Relaxed structures from a DFT study of the intrinsic stacking fault on (111) in a random zinc-blende ZnSe0.5S0.5 alloy

They can include metastable forms and reference structures, such as a clean host or a free molecule. Learned potentials proposed many of the starting structures, and made any amorphous part.

The alloy (36 S, 36 Se and 72 Zn atoms), relaxed in r2SCAN:
144
Lattice="11.7237 -6.7687 0 0 13.5374 0 1.954 1.1281 19.1647" pbc="T T T"
Zn 1.941 7.91 0.317
Zn 5.804 7.943 0.33
Zn 3.866 11.179 0.324
Zn 11.727 -2.138 0.372
Zn 1.887 1.084 0.365
Zn 9.82 1.161 0.439
Zn 11.717 4.489 0.392
Zn 3.921 4.609 0.371
Zn 7.745 -2.288 0.457
Zn 5.845 1.116 0.471
Zn 7.913 4.457 0.461
Zn 9.867 7.863 0.469
S 11.659 4.505 2.742
S 7.829 -2.229 2.793
Se 11.691 -2.242 2.819
Se 1.927 1.107 2.796
S 5.909 1.13 2.804
S 9.728 1.145 2.787
Se 3.934 4.51 2.802
S 7.883 4.475 2.813
Se 1.923 7.908 2.776
Se 5.897 7.911 2.766
S 9.796 7.865 2.821
Se 3.904 11.275 2.769
Zn 5.918 -1.094 3.539
Zn 11.627 2.301 3.53
Zn 7.902 9.075 3.521
Zn 9.709 -1.061 3.605
Zn 3.974 2.192 3.575
Zn 7.821 2.256 3.597
Zn 5.973 5.605 3.557
Zn 9.779 5.631 3.6
Zn 1.85 12.337 3.558
Zn 11.667 -4.54 3.67
Zn 1.952 5.638 3.697
Zn 3.917 9.011 3.67
S 11.713 -4.489 6.02
Se 5.889 -1.107 5.981
S 9.803 -1.112 5.964
S 7.833 2.245 5.96
Se 3.899 2.256 6.022
Se 11.691 2.261 5.973
S 1.922 5.635 6.035
Se 5.879 5.636 6
S 9.786 5.621 5.962
S 3.903 9.001 6.006
Se 7.853 9.026 5.966
Se 1.895 12.4 6.003
Zn 7.899 4.462 6.744
Zn 9.837 7.833 6.744
Zn 1.979 7.872 6.742
Zn 11.7 -2.25 6.793
Zn 7.916 -2.212 6.764
Zn 9.709 1.085 6.765
Zn 3.844 4.554 6.824
Zn 5.829 7.939 6.815
Zn 3.899 11.224 6.756
Zn 1.879 1.156 6.854
Zn 5.936 1.186 6.85
Zn 11.641 4.524 6.891
S 11.734 -2.285 9.163
Se 7.851 -2.237 9.2
S 1.944 1.142 9.207
Se 9.768 1.127 9.221
S 5.863 1.178 9.194
S 3.874 4.496 9.168
Se 7.818 4.488 9.191
S 11.726 4.532 9.243
Se 1.947 7.894 9.183
S 5.834 7.883 9.161
Se 9.807 7.862 9.187
Se 3.893 11.319 9.193
Zn 3.901 2.255 9.897
Zn 1.937 5.568 9.925
Zn 5.782 5.654 9.899
Zn 7.755 8.97 9.923
Zn 11.782 -4.476 9.997
Zn 5.872 -1.025 9.965
Zn 3.962 9.011 9.977
Zn 1.893 12.464 10.024
Zn 9.876 -1.164 10.062
Zn 7.758 2.217 10.09
Zn 11.728 2.336 10.062
Zn 9.814 5.587 10.068
S 11.714 -4.533 12.343
Se 5.878 5.605 12.345
Se 5.874 -1.076 12.406
S 9.811 -1.092 12.403
Se 3.907 2.221 12.351
S 7.866 2.247 12.43
S 11.697 2.294 12.416
Se 1.898 5.632 12.366
S 9.809 5.602 12.401
Se 7.852 9.022 12.355
Se 3.863 9.062 12.406
S 1.906 12.41 12.383
Zn 9.851 -3.327 13.112
Zn 1.889 3.325 13.147
Zn 7.896 6.723 13.141
Zn 11.714 6.776 13.11
Zn 3.809 -0.052 13.239
Zn 7.901 0.027 13.206
Zn 11.679 0.079 13.21
Zn 5.926 3.314 13.203
Zn 9.779 3.391 13.196
Zn 3.902 6.759 13.18
Zn 1.851 10.211 13.23
Zn 5.879 10.164 13.202
S 5.905 3.327 15.541
Se 9.776 -3.336 15.554
S 3.896 -0.016 15.588
S 7.836 0.034 15.553
S 11.705 0.061 15.563
S 9.783 3.347 15.552
Se 1.964 3.357 15.578
Se 7.821 6.726 15.578
Se 11.751 6.717 15.56
Se 3.873 6.784 15.606
S 1.903 10.167 15.59
Se 5.837 10.21 15.634
Zn 5.865 1.097 16.268
Zn 9.757 1.133 16.315
Zn 7.843 4.397 16.327
Zn 4.006 4.458 16.313
Zn 7.824 -2.142 16.415
Zn 11.744 -2.148 16.355
Zn 2.005 1.076 16.441
Zn 11.686 4.425 16.418
Zn 5.865 7.91 16.433
Zn 9.801 7.901 16.383
Zn 1.867 7.957 16.395
Zn 3.794 11.317 16.398
Se 5.848 1.088 18.719
Se 3.913 4.527 18.745
S 1.944 7.96 18.749
S 3.853 11.269 18.746
S 7.8 -2.244 18.758
Se 11.723 -2.248 18.793
Se 9.786 1.127 18.764
Se 7.845 4.514 18.77
S 11.757 4.487 18.776
S 5.842 7.945 18.765
Se 9.796 7.892 18.814
S 1.951 14.605 18.783

The alloy (36 S, 36 Se and 72 Zn atoms), relaxed in r2SCAN:
144
Lattice="11.7237 -6.7687 0 0 13.5374 0 -1.954 1.1281 19.1645" pbc="T T T"
Zn 1.942 7.91 0.307
Zn 5.805 7.948 0.341
Zn 3.868 11.178 0.321
Zn 1.881 1.087 0.357
Zn 9.816 1.159 0.446
Zn 0.001 4.629 0.385
Zn 3.92 4.613 0.367
Zn -0.013 11.258 0.404
Zn 9.864 -5.675 0.469
Zn 7.743 -2.288 0.452
Zn 5.848 1.113 0.471
Zn 7.914 4.457 0.45
S 7.831 -2.232 2.788
Se 1.917 1.112 2.785
S 5.917 1.125 2.805
S 9.723 1.141 2.795
Se -0.037 4.525 2.835
Se 3.935 4.518 2.797
S 7.888 4.476 2.799
Se 1.927 7.908 2.762
Se 5.902 7.915 2.78
S 9.794 7.867 2.822
S -0.073 11.277 2.756
Se 3.912 11.27 2.765
Zn 7.912 -4.456 3.534
Zn 5.926 -1.102 3.542
Zn 3.973 2.191 3.541
Zn 5.985 5.599 3.547
Zn -0.091 9.059 3.519
Zn 1.861 12.341 3.539
Zn 9.697 -1.066 3.62
Zn 7.821 2.271 3.603
Zn 9.762 5.643 3.614
Zn -0.066 2.223 3.689
Zn 1.95 5.647 3.694
Zn 3.909 9.009 3.677
Se 7.871 -4.498 5.983
Se 5.904 -1.122 5.986
S 9.773 -1.125 5.982
S -0.026 2.265 6.043
Se 3.9 2.253 5.979
S 7.831 2.282 5.969
S 1.918 5.643 6.033
Se 5.901 5.621 5.989
S 9.745 5.649 5.981
Se -0.021 9.007 5.958
S 3.889 8.993 6.016
Se 1.921 12.408 5.978
Zn 9.695 1.09 6.731
Zn 1.896 1.165 6.835
Zn 5.931 1.186 6.8
Zn -0.028 4.52 6.772
Zn 3.853 4.549 6.764
Zn 9.821 7.842 6.843
Zn 1.98 7.863 6.804
Zn 5.84 7.93 6.757
Zn 3.911 11.219 6.763
Zn -0.091 11.303 6.764
Zn 7.898 -2.224 6.856
Zn 7.891 4.476 6.853
S -0.029 4.486 9.132
S 7.85 -2.284 9.204
Se 3.93 -2.247 9.201
Se 5.883 1.147 9.245
Se 9.747 1.116 9.175
S 1.933 1.171 9.184
Se 3.889 4.507 9.206
S 7.851 4.523 9.22
S 1.933 7.87 9.154
Se 5.889 7.886 9.196
S 9.78 7.888 9.199
Se -0.028 11.32 9.197
Zn 9.778 -1.202 9.938
Zn -0.011 2.256 9.907
Zn 1.855 5.652 9.918
Zn 0.049 9.001 9.944
Zn 7.892 -4.489 9.988
Zn 5.967 -1.162 10.047
Zn 1.953 -1.028 9.964
Zn 5.923 5.588 10.024
Zn 3.835 8.97 9.951
Zn 3.837 2.22 10.063
Zn 7.838 2.346 10.092
Zn 9.714 5.69 10.052
S 7.81 9 12.338
Se 1.964 -1.075 12.405
S 5.9 -1.092 12.395
Se 9.723 -1.135 12.374
Se -0.003 2.224 12.356
S 3.954 2.247 12.414
S 7.795 2.297 12.434
Se 1.961 5.607 12.358
S 5.906 5.598 12.372
S 9.721 5.641 12.401
Se 3.94 9.022 12.374
Se -0.046 9.061 12.385
Zn 5.948 -3.327 13.105
Zn 3.995 6.713 13.132
Zn 7.799 6.774 13.112
Zn 9.703 -3.444 13.152
Zn 3.993 0.03 13.201
Zn 7.77 0.074 13.206
Zn 2.021 3.312 13.204
Zn 5.866 3.394 13.186
Zn 9.677 3.44 13.239
Zn -0.005 6.77 13.192
Zn 1.961 10.164 13.202
Zn -0.097 13.488 13.244
Se 5.872 -3.335 15.55
S 3.929 0.035 15.548
S 1.998 3.327 15.542
S 5.875 3.349 15.545
Se 9.781 -3.412 15.581
S 7.799 0.059 15.561
S 9.724 3.396 15.597
Se 3.918 6.723 15.572
Se 7.841 6.716 15.561
Se -0.032 6.789 15.615
Se 1.928 10.212 15.634
S -0.01 13.523 15.591
Zn 1.96 1.098 16.27
Zn 5.851 1.134 16.308
Zn 3.937 4.397 16.327
Zn 0.099 4.46 16.312
Zn 3.919 -2.143 16.409
Zn 7.838 -2.148 16.357
Zn 9.681 1.186 16.401
Zn 7.779 4.422 16.416
Zn 9.819 7.842 16.441
Zn 1.965 7.911 16.43
Zn 5.892 7.904 16.383
Zn -0.113 11.32 16.405
Se 1.938 1.089 18.722
Se 0.002 4.53 18.745
S 3.892 -2.245 18.753
Se 7.815 -2.248 18.795
Se 5.878 1.127 18.759
S 9.756 1.189 18.756
Se 3.935 4.513 18.769
S 7.85 4.484 18.775
S 9.761 7.833 18.783
S 1.939 7.949 18.762
Se 5.885 7.895 18.814
S -0.058 11.273 18.752

The alloy (36 S, 36 Se and 72 Zn atoms), relaxed in r2SCAN:
144
Lattice="11.7237 -6.7687 0 0 13.5374 0 0 -2.2562 19.1645" pbc="T T T"
Zn 1.94 7.912 0.317
Zn 5.803 7.946 0.337
Zn 3.865 11.18 0.316
Zn 1.886 1.08 0.368
Zn 9.821 1.16 0.435
Zn 11.716 4.488 0.405
Zn 0.001 4.628 0.381
Zn 3.922 4.608 0.357
Zn 9.864 -5.678 0.461
Zn 7.744 -2.288 0.453
Zn 5.848 1.113 0.476
Zn 7.914 4.456 0.464
S 9.794 -5.675 2.81
Se 3.904 -2.26 2.759
S 7.83 -2.228 2.789
Se 11.685 -2.24 2.83
Se 1.923 1.1 2.799
S 5.914 1.126 2.811
S 9.73 1.147 2.78
Se 3.938 4.513 2.785
S 7.889 4.475 2.816
S 11.659 4.505 2.759
Se 1.923 7.92 2.775
Se 5.899 7.918 2.775
Zn 7.915 -4.458 3.52
Zn 5.915 -1.106 3.538
Zn 11.62 2.297 3.542
Zn 5.975 5.603 3.547
Zn 1.858 -1.207 3.573
Zn 9.698 -1.049 3.61
Zn 3.971 2.196 3.555
Zn 7.831 2.255 3.601
Zn 9.78 5.641 3.613
Zn 11.657 -4.548 3.67
Zn 1.961 5.646 3.674
Zn 3.915 9.024 3.675
Se 7.881 -4.5 5.967
S 11.695 -4.502 6.018
Se 1.915 -1.156 6.021
Se 5.882 -1.137 5.98
S 9.777 -1.089 5.97
S 7.852 2.242 5.966
Se 11.677 2.247 5.988
Se 3.895 2.265 5.997
S 1.935 5.648 6.009
Se 5.881 5.632 5.988
S 9.783 5.644 5.979
S 3.901 9.02 6.012
Zn 11.696 -2.235 6.703
Zn 7.899 4.462 6.739
Zn 1.984 7.877 6.738
Zn 9.826 -5.696 6.83
Zn 3.913 -2.318 6.846
Zn 7.911 -2.214 6.797
Zn 1.88 1.157 6.819
Zn 5.934 1.17 6.776
Zn 3.843 4.558 6.816
Zn 5.845 7.951 6.754
Zn 9.708 1.085 6.851
Zn 11.633 4.519 6.873
S 9.797 -5.687 9.187
Se 11.707 -2.258 9.156
S 3.896 -2.226 9.191
Se 7.84 -2.245 9.242
S 1.92 1.105 9.164
Se 5.859 1.122 9.214
S 9.776 1.136 9.218
S 3.872 4.499 9.163
Se 7.857 4.483 9.183
S 11.708 4.518 9.218
Se 1.94 7.937 9.18
Se 5.881 7.922 9.195
Zn 11.715 -4.579 9.926
Zn 1.943 -1.136 9.899
Zn 3.816 2.274 9.909
Zn 5.798 5.588 9.914
Zn 7.923 -4.552 10.043
Zn 11.66 2.299 10.018
Zn 1.995 5.628 9.961
Zn 9.829 5.665 10.02
Zn 3.909 9.121 9.989
Zn 5.799 -1.169 10.065
Zn 9.792 -1.041 10.085
Zn 7.874 2.205 10.061
Se 5.898 5.636 12.349
S 7.855 -4.479 12.392
Se 11.67 -4.517 12.366
Se 1.952 -1.164 12.352
S 5.91 -1.139 12.415
S 9.749 -1.088 12.429
Se 3.919 2.222 12.352
S 7.859 2.216 12.396
S 11.675 2.253 12.379
S 9.759 5.616 12.358
Se 1.905 5.677 12.395
Se 3.917 9.074 12.421
Zn 11.66 -6.825 13.149
Zn 5.944 3.336 13.135
Zn 9.762 3.386 13.116
Zn 7.893 6.827 13.112
Zn 5.95 -3.355 13.202
Zn 9.721 -3.309 13.207
Zn 3.974 -0.073 13.201
Zn 7.821 0.006 13.19
Zn 11.626 0.059 13.238
Zn 1.947 3.379 13.185
Zn 3.922 6.771 13.199
Zn 1.849 10.101 13.241
S 5.883 -3.348 15.549
S 3.952 -0.055 15.54
S 7.83 -0.036 15.548
S 9.751 -3.323 15.561
Se 0.011 -0.026 15.579
S 11.674 0.014 15.595
Se 5.867 3.342 15.574
Se 9.798 3.333 15.565
Se 1.921 3.402 15.61
Se 3.882 6.826 15.632
Se 7.821 6.819 15.554
S 1.942 10.139 15.589
Zn 3.913 -2.285 16.266
Zn 7.803 -2.249 16.312
Zn 5.891 1.013 16.325
Zn 2.052 1.074 16.314
Zn 9.791 -5.531 16.354
Zn 11.636 -2.198 16.397
Zn 9.732 1.041 16.42
Zn 3.914 4.528 16.434
Zn 7.845 4.518 16.383
Zn 1.841 7.935 16.4
Zn 5.87 8.012 16.412
Zn 0.052 11.229 16.444
Se 3.895 -2.294 18.718
Se 1.955 1.139 18.747
S 1.897 7.886 18.747
Se 9.768 -5.634 18.792
Se 7.833 -2.258 18.762
S 11.714 -2.197 18.751
Se 5.894 1.126 18.768
S 9.805 1.103 18.778
S 11.72 4.448 18.785
Se 7.837 4.506 18.814
S 3.888 4.563 18.764
S 5.845 7.908 18.755

The alloy (36 S, 36 Se and 72 Zn atoms), relaxed in r2SCAN:
144
Lattice="11.7237 -6.7687 0 0 13.5374 0 -1.954 1.1281 19.1643" pbc="T T T"
Zn 1.941 7.906 0.319
Zn 5.807 7.945 0.33
Zn 3.866 11.175 0.325
Zn 7.738 -2.286 0.448
Zn 1.883 1.088 0.368
Zn 9.818 1.158 0.43
Zn 0.004 4.628 0.385
Zn 3.925 4.609 0.367
Zn -0.007 11.258 0.4
Zn 9.869 -5.673 0.472
Zn 5.851 1.115 0.477
Zn 7.918 4.461 0.455
S 7.817 -2.226 2.785
Se 1.918 1.115 2.798
S 5.919 1.13 2.811
S 9.723 1.141 2.777
Se -0.034 4.528 2.835
Se 3.942 4.509 2.797
S 7.892 4.482 2.806
Se 1.921 7.902 2.776
Se 5.9 7.914 2.767
S 9.798 7.869 2.823
S -0.063 11.279 2.752
Se 3.902 11.261 2.769
Zn 7.908 -4.456 3.512
Zn 5.902 -1.097 3.536
Zn 5.983 5.604 3.544
Zn -0.103 9.064 3.512
Zn 9.694 -1.065 3.597
Zn 3.976 2.187 3.555
Zn 7.833 2.271 3.595
Zn 9.778 5.642 3.605
Zn 1.864 12.345 3.551
Zn -0.066 2.233 3.689
Zn 1.963 5.633 3.692
Zn 3.912 8.997 3.673
Se -0.049 9.021 5.947
Se 7.86 -4.496 5.953
Se 5.878 -1.115 5.974
S 9.761 -1.124 5.951
S -0.021 2.272 6.039
Se 3.904 2.262 5.993
S 7.855 2.268 5.956
S 1.95 5.623 6.026
Se 5.886 5.637 5.981
S 9.789 5.636 5.967
S 3.902 8.974 6.007
Se 1.915 12.413 5.991
Zn 7.892 0.054 6.746
Zn -0.018 6.701 6.693
Zn 1.988 10.099 6.736
Zn 9.816 -3.318 6.805
Zn 5.943 3.335 6.779
Zn 1.902 3.401 6.813
Zn 9.71 3.438 6.816
Zn 7.901 6.747 6.766
Zn 3.863 6.76 6.811
Zn 5.818 10.109 6.754
Zn -0.081 13.574 6.821
Zn 3.901 0 6.87
Se 0.009 6.737 9.138
Se 5.864 -3.366 9.197
S 9.809 -3.395 9.158
S -0.021 0.012 9.171
S 3.874 0.027 9.218
Se 7.812 0.037 9.191
S 1.948 3.342 9.169
Se 5.855 3.37 9.224
S 9.748 3.428 9.179
S 3.905 6.73 9.162
Se 7.857 6.769 9.213
Se 1.942 10.162 9.167
Zn 1.929 -1.049 9.933
Zn 0.003 2.246 9.911
Zn 2.011 5.567 9.918
Zn -0.086 9.05 9.931
Zn 7.901 -4.46 10.006
Zn 9.765 -1.208 9.959
Zn 5.782 -1.057 10.04
Zn 3.841 2.226 10.029
Zn 9.852 5.612 10.044
Zn 5.816 5.675 10.021
Zn 3.895 8.931 9.951
Zn 7.888 2.318 10.086
Se 1.954 -1.083 12.385
S 5.868 -1.067 12.392
Se 9.711 -1.14 12.392
Se 0.001 2.215 12.365
S 3.952 2.252 12.392
S 7.799 2.297 12.432
Se 1.995 5.594 12.362
S 5.892 5.621 12.371
S 9.747 5.62 12.398
Se 3.949 9.017 12.378
S 7.812 9.013 12.353
Se -0.069 9.058 12.378
Zn 5.943 -3.307 13.103
Zn 7.814 6.771 13.082
Zn 9.711 -3.448 13.166
Zn 3.967 0.042 13.204
Zn 7.754 0.078 13.207
Zn 2.026 3.305 13.213
Zn 5.863 3.403 13.162
Zn 3.999 6.722 13.174
Zn 0.004 6.757 13.164
Zn 1.952 10.156 13.18
Zn 9.675 3.432 13.265
Zn -0.091 13.478 13.258
Se 5.871 -3.326 15.549
S 3.917 0.041 15.548
S 2 3.325 15.549
S 5.874 3.352 15.529
Se 7.847 6.715 15.542
Se 9.782 -3.411 15.593
S 7.792 0.06 15.562
S 9.72 3.394 15.611
Se 3.919 6.728 15.6
Se -0.028 6.786 15.595
Se 1.924 10.209 15.617
S -0.009 13.52 15.601
Zn 1.955 1.1 16.284
Zn 5.844 1.14 16.301
Zn 3.941 4.393 16.329
Zn 0.102 4.463 16.313
Zn 3.911 -2.141 16.402
Zn 7.836 -2.145 16.361
Zn 9.684 1.178 16.396
Zn 7.772 4.427 16.414
Zn 9.817 7.84 16.443
Zn 1.956 7.915 16.434
Zn 5.906 7.909 16.378
Zn -0.111 11.315 16.407
S 3.888 -2.246 18.747
Se 1.939 1.088 18.734
Se 0.006 4.529 18.746
Se 7.815 -2.246 18.799
Se 5.875 1.128 18.752
S 9.76 1.184 18.751
Se 3.942 4.512 18.771
S 7.851 4.488 18.772
S 9.765 7.834 18.784
S 1.936 7.947 18.764
Se 5.893 7.896 18.81
S -0.056 11.266 18.753

The alloy (36 S, 36 Se and 72 Zn atoms), relaxed in r2SCAN:
144
Lattice="11.7237 -6.7687 0 0 13.5374 0 0 -2.2562 19.1649" pbc="T T T"
Zn 1.941 7.909 0.316
Zn 5.805 7.949 0.331
Zn 3.865 11.178 0.319
Zn 7.739 -2.284 0.449
Zn 1.883 1.087 0.37
Zn 9.818 1.158 0.432
Zn 11.716 4.49 0.399
Zn 0.003 4.629 0.384
Zn 3.923 4.608 0.371
Zn 9.867 -5.676 0.472
Zn 5.849 1.118 0.473
Zn 7.917 4.46 0.455
S 9.796 -5.673 2.824
Se 3.904 -2.273 2.764
S 7.821 -2.224 2.785
Se 11.689 -2.243 2.834
Se 1.914 1.111 2.8
S 5.92 1.131 2.809
S 9.727 1.137 2.778
Se 3.939 4.509 2.8
S 7.891 4.478 2.807
S 11.66 4.506 2.751
Se 1.923 7.904 2.774
Se 5.901 7.917 2.768
Zn 7.91 -4.453 3.512
Zn 5.906 -1.097 3.534
Zn 11.623 2.292 3.514
Zn 5.982 5.606 3.539
Zn 1.862 -1.198 3.551
Zn 9.697 -1.066 3.601
Zn 3.973 2.184 3.551
Zn 7.837 2.265 3.596
Zn 9.778 5.636 3.608
Zn 11.652 -4.538 3.69
Zn 1.958 5.637 3.691
Zn 3.912 9.003 3.672
Se 11.675 2.247 5.949
Se 7.863 -4.484 5.952
S 11.691 -4.493 6.04
Se 1.909 -1.135 5.99
Se 5.888 -1.12 5.973
S 9.764 -1.121 5.956
Se 3.896 2.259 5.986
S 7.869 2.257 5.958
S 1.937 5.634 6.025
Se 5.883 5.646 5.974
S 9.792 5.629 5.971
S 3.899 8.983 6.006
Zn 11.695 -0.063 6.722
Zn 5.95 3.332 6.74
Zn 7.908 6.758 6.747
Zn 11.645 -6.729 6.821
Zn 5.816 -3.431 6.763
Zn 9.811 -3.305 6.825
Zn 3.902 -0.015 6.847
Zn 7.898 0.044 6.765
Zn 1.891 3.411 6.795
Zn 9.722 3.431 6.833
Zn 3.851 6.769 6.798
Zn 1.98 10.09 6.752
S 1.932 3.365 9.147
S 3.882 6.745 9.147
S 11.716 -6.746 9.171
Se 5.858 -3.382 9.209
S 9.801 -3.363 9.181
S 3.881 -0.005 9.19
Se 7.822 0.006 9.216
Se 11.708 -0.025 9.175
Se 5.871 3.365 9.174
S 9.775 3.413 9.2
Se 7.872 6.798 9.189
Se 1.928 10.141 9.186
Zn 11.716 -4.505 9.902
Zn 1.936 -1.066 9.924
Zn 3.834 2.217 9.906
Zn 1.999 5.584 9.927
Zn 5.815 5.688 9.912
Zn 7.905 -4.442 10.034
Zn 11.652 2.267 10.036
Zn 9.851 5.618 10.01
Zn 3.89 8.932 9.987
Zn 9.772 -1.202 10.079
Zn 5.782 -1.078 10.056
Zn 7.891 2.302 10.054
S 7.853 -4.452 12.388
Se 11.67 -4.51 12.353
Se 1.953 -1.161 12.375
S 5.905 -1.119 12.41
S 9.739 -1.115 12.427
Se 3.929 2.219 12.354
S 7.866 2.236 12.394
S 11.67 2.239 12.394
S 9.769 5.611 12.355
Se 1.912 5.667 12.373
Se 5.901 5.661 12.352
Se 3.912 9.045 12.421
Zn 5.949 3.354 13.129
Zn 9.768 3.39 13.132
Zn 7.903 6.844 13.096
Zn 11.661 -6.816 13.15
Zn 5.937 -3.345 13.186
Zn 9.724 -3.317 13.231
Zn 3.974 -0.065 13.221
Zn 7.823 0.015 13.176
Zn 11.626 0.035 13.224
Zn 1.95 3.375 13.179
Zn 3.916 6.757 13.225
Zn 1.849 10.089 13.237
S 5.876 -3.345 15.538
S 7.832 -0.033 15.538
Se 7.825 6.825 15.544
S 9.751 -3.329 15.576
S 3.954 -0.056 15.554
Se 0.01 -0.022 15.581
S 11.675 0.006 15.586
Se 5.871 3.346 15.57
Se 9.8 3.333 15.574
Se 1.922 3.4 15.604
Se 3.879 6.817 15.648
S 1.943 10.135 15.588
Zn 3.911 -2.287 16.274
Zn 7.798 -2.247 16.303
Zn 5.896 1.018 16.324
Zn 2.052 1.076 16.317
Zn 9.79 -5.536 16.367
Zn 11.639 -2.201 16.399
Zn 9.735 1.036 16.415
Zn 3.915 4.517 16.44
Zn 7.847 4.526 16.38
Zn 1.835 7.932 16.4
Zn 5.871 8.015 16.403
Zn 0.056 11.232 16.443
Se 3.892 -2.294 18.726
Se 1.957 1.144 18.749
S 1.896 7.885 18.748
S 5.844 7.911 18.747
Se 9.767 -5.632 18.803
Se 7.829 -2.255 18.753
S 11.714 -2.197 18.753
Se 5.895 1.132 18.768
S 9.806 1.101 18.774
Se 7.841 4.512 18.812
S 11.72 4.452 18.785
S 3.89 4.56 18.768

The alloy (36 S, 36 Se and 72 Zn atoms), relaxed in r2SCAN:
144
Lattice="11.7237 -6.7687 0 0 13.5374 0 1.954 1.1281 19.1643" pbc="T T T"
Zn 1.939 7.905 0.312
Zn 5.804 7.948 0.335
Zn 3.862 11.177 0.321
Zn 11.728 -2.141 0.385
Zn 1.882 1.084 0.371
Zn 9.818 1.157 0.433
Zn 11.717 4.488 0.398
Zn 3.92 4.609 0.366
Zn 7.738 -2.285 0.451
Zn 5.849 1.118 0.472
Zn 7.917 4.458 0.458
Zn 9.868 7.862 0.473
S 11.662 4.505 2.749
S 7.82 -2.223 2.786
Se 11.691 -2.245 2.835
Se 1.917 1.111 2.801
S 5.92 1.135 2.808
S 9.728 1.139 2.779
Se 3.937 4.511 2.796
S 7.894 4.481 2.81
Se 1.919 7.9 2.771
Se 5.9 7.92 2.772
S 9.799 7.864 2.824
Se 3.903 11.266 2.766
Zn 5.905 -1.092 3.533
Zn 11.625 2.293 3.517
Zn 5.98 5.606 3.535
Zn 7.914 9.085 3.513
Zn 9.7 -1.066 3.598
Zn 3.974 2.188 3.553
Zn 7.838 2.269 3.594
Zn 9.784 5.637 3.611
Zn 1.86 12.34 3.552
Zn 11.656 -4.541 3.693
Zn 1.958 5.635 3.696
Zn 3.904 9.002 3.667
S 11.698 -4.502 6.044
Se 5.882 -1.111 5.971
S 9.769 -1.122 5.953
Se 3.894 2.262 5.989
S 7.869 2.263 5.955
Se 11.677 2.25 5.954
S 1.936 5.628 6.031
Se 5.877 5.639 5.969
S 9.804 5.628 5.975
S 3.883 8.979 6
Se 7.87 9.05 5.952
Se 1.899 12.402 5.991
Zn 11.698 -0.059 6.722
Zn 5.95 3.327 6.747
Zn 7.907 6.743 6.729
Zn 5.807 10.102 6.725
Zn 9.827 -3.305 6.82
Zn 3.884 -0.013 6.843
Zn 7.904 0.05 6.753
Zn 1.888 3.406 6.811
Zn 9.722 3.431 6.837
Zn 3.851 6.766 6.8
Zn 1.977 10.1 6.768
Zn 11.65 6.809 6.854
S 3.888 6.741 9.15
S 9.831 -3.36 9.176
S 3.845 0.001 9.186
Se 7.832 0.02 9.2
Se 11.719 -0.008 9.174
S 1.927 3.358 9.165
Se 5.872 3.353 9.184
S 9.771 3.414 9.204
Se 7.871 6.763 9.167
S 11.723 6.794 9.214
Se 1.923 10.165 9.207
Se 5.843 10.15 9.161
Zn 3.836 2.215 9.922
Zn 2 5.583 9.924
Zn 5.815 5.673 9.924
Zn 7.904 9.083 9.913
Zn 11.724 -4.508 9.973
Zn 5.771 -1.071 9.957
Zn 11.647 2.281 10.048
Zn 9.852 5.611 10.026
Zn 3.885 8.933 9.974
Zn 1.936 12.475 10.021
Zn 9.779 -1.19 10.059
Zn 7.895 2.308 10.083
S 11.706 -4.535 12.33
Se 5.854 -1.08 12.401
S 9.79 -1.094 12.403
Se 3.9 2.214 12.373
S 7.887 2.264 12.429
S 11.68 2.284 12.408
Se 1.91 5.634 12.367
Se 5.889 5.616 12.368
S 9.823 5.605 12.373
Se 3.854 9.044 12.406
Se 7.874 9.045 12.353
S 1.911 12.405 12.384
Zn 9.86 -3.321 13.135
Zn 1.88 3.324 13.145
Zn 7.919 6.736 13.128
Zn 11.719 6.777 13.105
Zn 7.887 0.035 13.195
Zn 11.671 0.07 13.198
Zn 5.933 3.316 13.196
Zn 9.788 3.405 13.208
Zn 3.907 6.753 13.206
Zn 1.843 10.199 13.218
Zn 5.875 10.157 13.188
Zn 3.801 -0.058 13.261
S 7.83 0.038 15.544
S 5.908 3.327 15.539
Se 9.783 -3.33 15.569
S 3.897 -0.018 15.602
S 11.703 0.059 15.555
Se 1.961 3.359 15.577
S 9.788 3.355 15.557
Se 7.831 6.732 15.569
Se 11.754 6.719 15.556
Se 3.877 6.782 15.624
S 1.901 10.163 15.583
Se 5.837 10.207 15.623
Zn 5.866 1.101 16.276
Zn 9.755 1.134 16.303
Zn 7.844 4.404 16.324
Zn 4.007 4.452 16.313
Zn 7.82 -2.139 16.407
Zn 11.75 -2.142 16.366
Zn 2.003 1.078 16.444
Zn 11.693 4.428 16.42
Zn 5.875 7.911 16.432
Zn 9.807 7.903 16.387
Zn 1.863 7.955 16.394
Zn 3.793 11.31 16.396
Se 5.846 1.09 18.727
Se 3.91 4.524 18.747
S 1.941 7.954 18.749
S 3.85 11.265 18.745
S 7.795 -2.244 18.751
Se 11.722 -2.246 18.802
Se 9.783 1.128 18.754
Se 7.847 4.516 18.768
S 11.76 4.487 18.776
S 5.845 7.946 18.763
Se 9.796 7.894 18.817
S 1.948 14.603 18.785
